Relaxed structures: P-3m1 Ag2BaS2(0001) on R-3 ZnTiO3(0001)

4 cells of Ag2BaS2(0001) on 3 of ZnTiO3(0001), with [1-210] along [10-10]; the film is strained by +0.9% and +0.9% in the plane and −0.7% along its normal. The learned potential PET-MAD placed the film on the substrate, for up to three pairs of terminations. DFT then relaxed up to 6 Å on each side of the interface, with the rest of the substrate held and the rest of the film rigid, and the same atoms of each slab alone.

The interface (32 Ag, 16 Ba, 72 O, 32 S, 24 Ti and 24 Zn atoms), relaxed in r2SCAN+rVV10:
200
Lattice="0 8.7805 0 -7.6041 -4.3902 0 0 0 60.48" pbc="T T F"
Zn -5.073 -0.001 7.776
Zn -0.004 -0.001 7.776
Zn -2.538 4.39 7.776
O -6.638 -2.811 8.009
O -4.187 -1.629 8.008
O -6.926 0.046 8.007
O -1.856 0.046 8.007
O -4.103 1.579 8.009
O -6.721 2.761 8.008
O -1.652 2.761 8.008
O -4.391 4.436 8.007
O -1.569 5.969 8.009
Ti -2.537 -1.466 8.833
Ti -5.072 2.924 8.833
Ti -0.003 2.924 8.833
Ti -5.071 -2.928 9.32
Ti -2.537 1.462 9.32
Ti -0.002 5.852 9.32
O -6.029 -1.551 10.189
O -3.251 -0.058 10.188
O -5.932 1.6 10.186
O -0.863 1.6 10.186
O -3.495 2.839 10.189
O -5.785 4.333 10.188
O -0.716 4.333 10.188
O -3.397 5.991 10.186
O -0.96 7.23 10.189
Zn -5.07 -0.002 11.049
Zn -2.536 4.388 11.049
Zn -0.001 8.778 11.049
Zn -2.535 -1.464 11.767
Zn -5.07 2.926 11.767
Zn 0 2.926 11.767
O -6.752 -3.09 12.609
O -4.369 -1.389 12.609
O -6.622 0.088 12.609
O -1.553 0.088 12.609
O -4.217 1.301 12.609
O -6.904 3.002 12.609
O -1.835 3.002 12.609
O -4.087 4.478 12.609
O -1.682 5.691 12.609
Ti -5.069 -2.927 13.425
Ti -2.535 1.463 13.425
Ti 0 5.854 13.425
Ti -5.069 0 13.986
Ti 0 0 13.986
Ti -2.535 4.39 13.986
O -5.77 -1.538 14.801
O -3.387 0.163 14.801
O -6.052 1.375 14.801
O -0.982 1.375 14.801
O -3.235 2.852 14.801
O -5.922 4.553 14.801
O -0.852 4.553 14.801
O -3.517 5.766 14.801
O -0.7 7.242 14.801
Zn -2.535 -1.463 15.633
Zn -5.069 2.927 15.633
Zn 0 2.927 15.633
Zn -5.069 -2.927 16.384
Zn -2.535 1.463 16.384
Zn 0 5.854 16.384
O -6.904 -2.852 17.217
O -4.087 -1.376 17.217
O -6.752 -0.163 17.217
O -1.682 -0.163 17.217
O -4.369 1.538 17.217
O -6.622 3.015 17.217
O -1.553 3.015 17.217
O -4.217 4.227 17.217
O -1.835 5.929 17.217
Ti -5.069 0 18.032
Ti 0 0 18.032
Ti -2.535 4.39 18.032
Ti -2.535 -1.463 18.593
Ti -5.069 2.927 18.593
Ti 0 2.927 18.593
O -5.922 -1.301 19.409
O -3.517 -0.088 19.409
O -5.77 1.389 19.409
O -0.7 1.388 19.409
O -3.387 3.09 19.409
O -6.052 4.302 19.409
O -0.982 4.302 19.409
O -3.235 5.779 19.409
O -0.852 7.48 19.409
Zn -5.07 -2.927 20.173
Zn -2.535 1.463 20.249
Zn 0 5.854 20.246
Zn -5.075 0.02 20.994
Zn -2.516 4.384 20.995
Zn -0.016 8.765 20.995
O -6.656 -2.827 21.769
O -4.191 -1.605 21.768
O -6.914 0.059 21.846
O -6.736 2.762 21.846
O -4.365 4.429 21.769
O -1.562 5.955 21.846
O -1.841 0.069 21.854
O -4.09 1.557 21.853
O -1.678 2.762 21.854
Ti -7.596 -1.474 22.686
Ti -2.55 -1.467 22.686
Ti -5.067 2.937 22.686
Ti -5.071 5.851 23.045
Ti -2.536 1.463 23.203
Ti -0.003 5.853 23.213
O -6.04 -1.614 23.936
O -5.725 4.356 23.937
O -3.448 6.034 23.936
O -3.313 -0.034 24.031
O -0.852 1.538 24.033
O -5.933 1.588 24.031
O -3.445 2.883 24.032
O -0.729 4.341 24.033
O -0.948 7.237 24.034
Zn -5.16 -0.085 24.701
Zn -7.489 4.353 24.703
Zn -2.565 4.508 24.702
Ag -2.227 -0.853 26.066
Ag -4.702 2.343 26.064
Ag -0.692 2.889 26.066
Ag -5.076 -2.928 26.316
S -6.103 -0.633 26.906
S -6.544 3.814 26.908
S -2.575 5.596 26.907
S -2.54 1.462 27.084
Ba -0.007 5.851 28.635
Ba -3.787 -0.745 28.922
Ba -0.007 1.486 28.921
Ba -3.831 3.643 28.921
S -5.077 -2.929 30.71
S -5.113 1.441 30.674
S -1.274 3.696 30.674
S -1.24 8.025 30.674
Ag -6.344 -0.734 31.547
Ag -2.542 1.462 31.547
Ag -6.344 3.657 31.547
Ag -2.542 5.852 31.547
Ag -5.077 -2.929 33.317
Ag -1.274 -0.734 33.317
Ag -5.077 1.461 33.317
Ag -1.274 3.656 33.317
S -6.344 -0.733 34.184
S -2.542 1.462 34.184
S -6.344 3.657 34.184
S -2.542 5.852 34.184
Ba -3.809 -0.733 36.01
Ba -0.007 1.462 36.01
Ba -3.809 3.657 36.01
Ba -0.007 5.852 36.01
S -5.077 -2.928 37.834
S -1.274 -0.733 37.834
S -5.077 1.462 37.834
S -1.274 3.657 37.834
Ag -6.344 -0.734 38.701
Ag -2.542 1.462 38.701
Ag -6.344 3.657 38.701
Ag -2.542 5.852 38.701
Ag -5.077 -2.929 40.471
Ag -1.274 -0.734 40.471
Ag -5.077 1.461 40.471
Ag -1.274 3.656 40.471
S -6.344 -0.733 41.338
S -2.542 1.462 41.338
S -6.344 3.657 41.338
S -2.542 5.852 41.338
Ba -3.809 -0.733 43.164
Ba -0.007 1.462 43.164
Ba -3.809 3.657 43.164
Ba -0.007 5.852 43.164
S -5.077 -2.928 44.988
S -1.274 -0.733 44.988
S -5.077 1.462 44.988
S -1.274 3.657 44.988
Ag -6.344 -0.734 45.855
Ag -2.542 1.462 45.855
Ag -6.344 3.657 45.855
Ag -2.542 5.852 45.855
Ag -5.077 -2.929 47.625
Ag -1.274 -0.734 47.625
Ag -5.077 1.461 47.625
Ag -1.274 3.656 47.625
S -6.341 -0.73 48.504
S -2.539 1.465 48.504
S -6.341 3.66 48.504
S -2.539 5.855 48.504
Ba -3.807 -0.729 50.329
Ba -0.004 1.466 50.329
Ba -3.807 3.661 50.329
Ba -0.004 5.856 50.329
S -5.073 -2.926 52.243
S -1.271 -0.73 52.243
S -5.073 1.465 52.243
S -1.271 3.66 52.243
Ag -6.341 -0.732 52.699
Ag -2.539 1.463 52.699
Ag -6.341 3.658 52.699
Ag -2.539 5.853 52.699

The strained slab of P-3m1 Ag2BaS2(0001) alone (32 Ag, 16 Ba and 32 S atoms), relaxed in r2SCAN+rVV10:
80
Lattice="0 8.7805 0 -7.6041 -4.3902 0 0 0 40.32" pbc="T T F"
Ag -5.083 1.454 7.047
Ag -1.281 3.649 7.047
Ag -5.083 5.845 7.047
Ag -1.281 8.04 7.047
S -6.349 -0.741 7.503
S -2.547 1.454 7.503
S -6.349 3.649 7.503
S -2.547 5.844 7.503
Ba -3.815 -0.74 9.417
Ba -0.013 1.455 9.417
Ba -3.815 3.65 9.417
Ba -0.013 5.845 9.417
S -5.083 -2.935 11.242
S -1.281 -0.74 11.242
S -5.083 1.455 11.242
S -1.281 3.65 11.242
Ag -6.354 -0.74 12.121
Ag -2.552 1.455 12.121
Ag -6.354 3.65 12.121
Ag -2.552 5.846 12.121
Ag -5.087 -2.935 13.891
Ag -1.285 -0.74 13.891
Ag -5.087 1.455 13.891
Ag -1.285 3.65 13.891
S -6.355 -0.739 14.758
S -2.553 1.456 14.758
S -6.355 3.651 14.758
S -2.553 5.846 14.758
Ba -3.819 -0.739 16.584
Ba -0.017 1.456 16.584
Ba -3.819 3.651 16.584
Ba -0.017 5.846 16.584
S -5.087 -2.934 18.408
S -1.285 -0.739 18.408
S -5.087 1.456 18.408
S -1.285 3.651 18.408
Ag -6.354 -0.74 19.275
Ag -2.552 1.455 19.275
Ag -6.354 3.65 19.275
Ag -2.552 5.846 19.275
Ag -5.087 -2.935 21.045
Ag -1.285 -0.74 21.045
Ag -5.087 1.455 21.045
Ag -1.285 3.65 21.045
S -6.355 -0.739 21.913
S -2.553 1.456 21.913
S -6.355 3.651 21.913
S -2.553 5.846 21.913
Ba -3.819 -0.739 23.738
Ba -0.017 1.456 23.738
Ba -3.819 3.651 23.738
Ba -0.017 5.846 23.738
S -5.087 -2.934 25.563
S -1.285 -0.739 25.563
S -5.087 1.456 25.563
S -1.285 3.651 25.563
Ag -6.354 -0.74 26.43
Ag -2.552 1.455 26.43
Ag -6.354 3.65 26.43
Ag -2.552 5.846 26.43
Ag -5.087 -2.935 28.199
Ag -1.285 -0.74 28.199
Ag -5.087 1.455 28.199
Ag -1.285 3.65 28.199
S -6.352 -0.736 29.078
S -2.55 1.459 29.078
S -6.352 3.654 29.078
S -2.55 5.849 29.078
Ba -3.817 -0.735 30.904
Ba -0.015 1.46 30.904
Ba -3.817 3.655 30.904
Ba -0.015 5.85 30.904
S -5.083 -2.932 32.817
S -1.281 -0.737 32.817
S -5.083 1.459 32.817
S -1.281 3.654 32.817
Ag -6.352 -0.738 33.273
Ag -2.55 1.457 33.273
Ag -6.352 3.652 33.273
Ag -2.55 5.847 33.273
